Relaxed structures: P4/nmm SnO(001) on Ibam SiSe2(010)

5 cells of SnO(001) on 2 of SiSe2(010), with [2-10] along [101]; the film is strained by +0.1% and −2.5% in the plane and +1.0% along its normal. The learned potential PET-MAD placed the film on the substrate, for up to three pairs of terminations. DFT then relaxed up to 6 Å on each side of the interface, with the rest of the substrate held and the rest of the film rigid, and the same atoms of each slab alone.

The interface (50 O, 32 Se, 16 Si and 50 Sn atoms), relaxed in r2SCAN+rVV10:
148
Lattice="5.8508 6.0077 0 -5.8508 6.0077 0 0 0 56" pbc="T T F"
Se -0.002 4.267 6.787
Se -2.926 7.778 6.777
Se 2.925 7.778 6.777
Se -0.002 10.275 6.787
Si -1.464 3.014 8.006
Si 1.46 3.014 8.003
Si -1.464 9.022 8.006
Si 1.459 9.021 8.003
Se 0 1.739 9.207
Se -2.929 4.278 9.216
Se 2.922 4.278 9.216
Se 0 7.747 9.207
Se 0 4.725 11.67
Se -2.925 7.29 11.67
Se 2.925 7.29 11.67
Se 0 10.733 11.67
Si -4.388 6.008 12.866
Si -1.463 6.008 12.866
Si 1.463 6.008 12.866
Si 4.388 6.008 12.866
Se 0 1.283 14.062
Se -2.925 4.725 14.062
Se 2.925 4.725 14.062
Se 0 7.29 14.062
Se 0 4.287 16.491
Se -2.925 7.729 16.491
Se 2.925 7.729 16.491
Se 0 10.294 16.491
Si -1.463 3.004 17.687
Si 1.463 3.004 17.687
Si -1.463 9.012 17.687
Si 1.463 9.012 17.687
Se 0 1.721 18.883
Se -2.925 4.287 18.883
Se 2.925 4.287 18.883
Se 0 7.729 18.883
Se -0.016 4.71 21.3
Se -2.945 7.275 21.32
Se 2.911 7.295 21.306
Se -0.015 10.738 21.322
Si -4.405 6.002 22.532
Si -1.478 5.988 22.507
Si 1.447 6.002 22.492
Si 4.371 6.015 22.514
Se 2.907 4.753 23.719
Se -0.016 7.25 23.714
Se -0.02 1.242 23.758
Se -2.937 4.754 23.755
Sn 2.605 3.514 27.433
Sn -0.89 4.736 27.404
Sn -4.412 5.944 27.429
Sn 3.771 7.155 27.406
Sn 0.279 8.378 27.434
O 3.183 5.342 28.542
O -0.302 6.548 28.54
O -0.334 0.544 28.599
O -1.484 2.942 28.556
O 0.853 4.13 28.612
O -2.638 5.338 28.597
O -3.826 7.73 28.599
O 2.028 7.759 28.616
O -1.485 8.949 28.628
O 0.856 10.168 28.604
Sn 1.44 5.944 29.745
Sn 0.256 2.335 29.761
Sn -3.225 3.547 29.763
Sn -2.056 7.131 29.759
Sn -0.915 10.765 29.762
Sn 2.612 3.544 32.254
Sn -0.899 4.745 32.254
Sn -4.409 5.947 32.254
Sn 3.782 7.148 32.254
Sn 0.272 8.35 32.254
O -0.313 0.54 33.44
O -1.483 2.942 33.4
O 0.857 4.144 33.44
O -2.653 5.346 33.44
O 3.197 5.345 33.4
O -0.313 6.546 33.4
O -3.824 7.748 33.4
O 2.027 7.749 33.44
O -1.483 8.951 33.44
O 0.857 10.151 33.4
Sn 0.272 2.342 34.587
Sn -3.238 3.543 34.587
Sn 1.443 5.946 34.587
Sn -2.068 7.148 34.587
Sn -0.898 10.753 34.587
Sn 2.612 3.544 37.072
Sn -0.899 4.745 37.072
Sn -4.409 5.947 37.072
Sn 3.782 7.148 37.072
Sn 0.272 8.35 37.072
O -1.483 2.942 38.218
O 3.197 5.345 38.218
O -0.313 6.546 38.218
O -3.824 7.748 38.218
O 0.857 10.151 38.218
O -0.313 0.54 38.258
O 0.857 4.144 38.258
O -2.653 5.346 38.258
O 2.027 7.749 38.258
O -1.483 8.951 38.258
Sn 0.272 2.342 39.405
Sn -3.238 3.543 39.405
Sn 1.443 5.946 39.405
Sn -2.068 7.148 39.405
Sn -0.898 10.753 39.405
Sn 2.612 3.544 41.889
Sn -0.899 4.745 41.889
Sn -4.409 5.947 41.889
Sn 3.782 7.148 41.889
Sn 0.272 8.35 41.889
O -1.483 2.942 43.036
O 3.197 5.345 43.036
O -0.313 6.546 43.036
O -3.824 7.748 43.036
O 0.857 10.151 43.036
O -0.313 0.54 43.076
O 0.857 4.144 43.076
O -2.653 5.346 43.076
O 2.027 7.749 43.076
O -1.483 8.951 43.076
Sn 0.272 2.342 44.223
Sn -3.238 3.543 44.223
Sn 1.443 5.946 44.223
Sn -2.068 7.148 44.223
Sn -0.898 10.753 44.223
Sn 2.606 3.552 46.808
Sn -0.904 4.754 46.808
Sn -4.415 5.955 46.808
Sn 3.776 7.157 46.808
Sn 0.266 8.358 46.808
O -0.319 0.548 47.999
O -1.492 2.951 47.951
O 0.851 4.152 47.999
O -2.66 5.354 47.999
O 3.189 5.355 47.951
O -0.321 6.556 47.951
O -3.832 7.758 47.951
O 2.021 7.757 47.999
O -1.49 8.959 47.999
O 0.849 10.161 47.951
Sn 0.264 2.351 49.155
Sn -3.246 3.552 49.155
Sn 1.435 5.955 49.155
Sn -2.076 7.157 49.155
Sn -0.906 10.761 49.155

The strained slab of P4/nmm SnO(001) alone (50 O and 50 Sn atoms), relaxed in r2SCAN+rVV10:
100
Lattice="5.8508 6.0077 0 -5.8508 6.0077 0 0 0 35.84" pbc="T T F"
Sn 2.611 3.536 7.041
Sn -0.9 4.738 7.041
Sn -4.41 5.939 7.041
Sn 3.781 7.141 7.041
Sn 0.27 8.342 7.041
O -0.315 0.532 8.235
O -1.485 2.935 8.193
O 0.855 4.137 8.234
O -2.655 5.338 8.234
O 3.196 5.338 8.192
O -0.314 6.54 8.192
O -3.825 7.741 8.193
O 2.026 7.742 8.234
O -1.485 8.943 8.234
O 0.855 10.144 8.193
Sn 0.271 2.334 9.381
Sn -3.24 3.536 9.381
Sn 1.441 5.939 9.381
Sn -2.07 7.141 9.381
Sn -0.9 10.745 9.38
Sn 2.615 3.532 11.935
Sn -0.896 4.734 11.935
Sn -4.406 5.935 11.935
Sn 3.785 7.137 11.935
Sn 0.274 8.338 11.935
O -0.31 0.528 13.122
O -1.48 2.93 13.082
O 0.86 4.133 13.122
O -2.651 5.335 13.122
O 3.2 5.333 13.082
O -0.31 6.535 13.082
O -3.821 7.737 13.082
O 2.03 7.738 13.122
O -1.481 8.939 13.122
O 0.86 10.14 13.082
Sn 0.275 2.33 14.269
Sn -3.235 3.532 14.269
Sn 1.445 5.935 14.269
Sn -2.065 7.136 14.269
Sn -0.895 10.741 14.269
Sn 2.615 3.532 16.753
Sn -0.896 4.734 16.753
Sn -4.406 5.935 16.753
Sn 3.785 7.137 16.753
Sn 0.274 8.338 16.753
O -0.31 0.528 17.94
O -1.48 2.93 17.9
O 0.86 4.133 17.94
O -2.651 5.335 17.94
O 3.2 5.333 17.9
O -0.31 6.535 17.9
O -3.821 7.737 17.9
O 2.03 7.738 17.94
O -1.481 8.939 17.94
O 0.86 10.14 17.9
Sn 0.275 2.33 19.087
Sn -3.235 3.532 19.087
Sn 1.445 5.935 19.087
Sn -2.065 7.136 19.087
Sn -0.895 10.741 19.087
Sn 2.615 3.532 21.571
Sn -0.896 4.734 21.571
Sn -4.406 5.935 21.571
Sn 3.785 7.137 21.571
Sn 0.274 8.338 21.571
O -1.48 2.93 22.718
O 3.2 5.333 22.718
O -0.31 6.535 22.718
O -3.821 7.737 22.718
O 0.86 10.14 22.718
O -0.31 0.528 22.758
O 0.86 4.133 22.758
O -2.651 5.335 22.758
O 2.03 7.738 22.758
O -1.481 8.939 22.758
Sn 0.275 2.33 23.905
Sn -3.235 3.532 23.905
Sn 1.445 5.935 23.905
Sn -2.065 7.136 23.905
Sn -0.895 10.741 23.905
Sn 2.609 3.541 26.49
Sn -0.902 4.742 26.49
Sn -4.412 5.944 26.49
Sn 3.779 7.146 26.49
Sn 0.269 8.347 26.49
O -1.489 2.94 27.633
O 3.192 5.343 27.633
O -0.319 6.545 27.633
O -3.829 7.746 27.633
O 0.851 10.149 27.633
O -0.317 0.536 27.681
O 0.853 4.141 27.681
O -2.657 5.343 27.681
O 2.024 7.746 27.681
O -1.487 8.947 27.681
Sn 0.267 2.339 28.837
Sn -3.243 3.541 28.837
Sn 1.437 5.944 28.837
Sn -2.073 7.146 28.837
Sn -0.903 10.75 28.837
